Relaxed crystal structures

InGaO3 (Ibca), relaxed in r2SCAN:
{"group": "Ibca", "cell": {"a": 9.62, "b": 9.679, "c": 9.864}, "sites": [["Ga", "8b", 0.25, 0.25, 0.25], ["Ga", "8c", 0.4636, 0, 0.25], ["In", "8d", 0.25, 0.4682, 0], ["In", "8e", 0, 0.25, 0.4643], ["O", "16f", 0.3911, 0.1507, 0.3746], ["O", "16f", 0.388, 0.3923, 0.1646], ["O", "16f", 0.1653, 0.377, 0.3769]]}
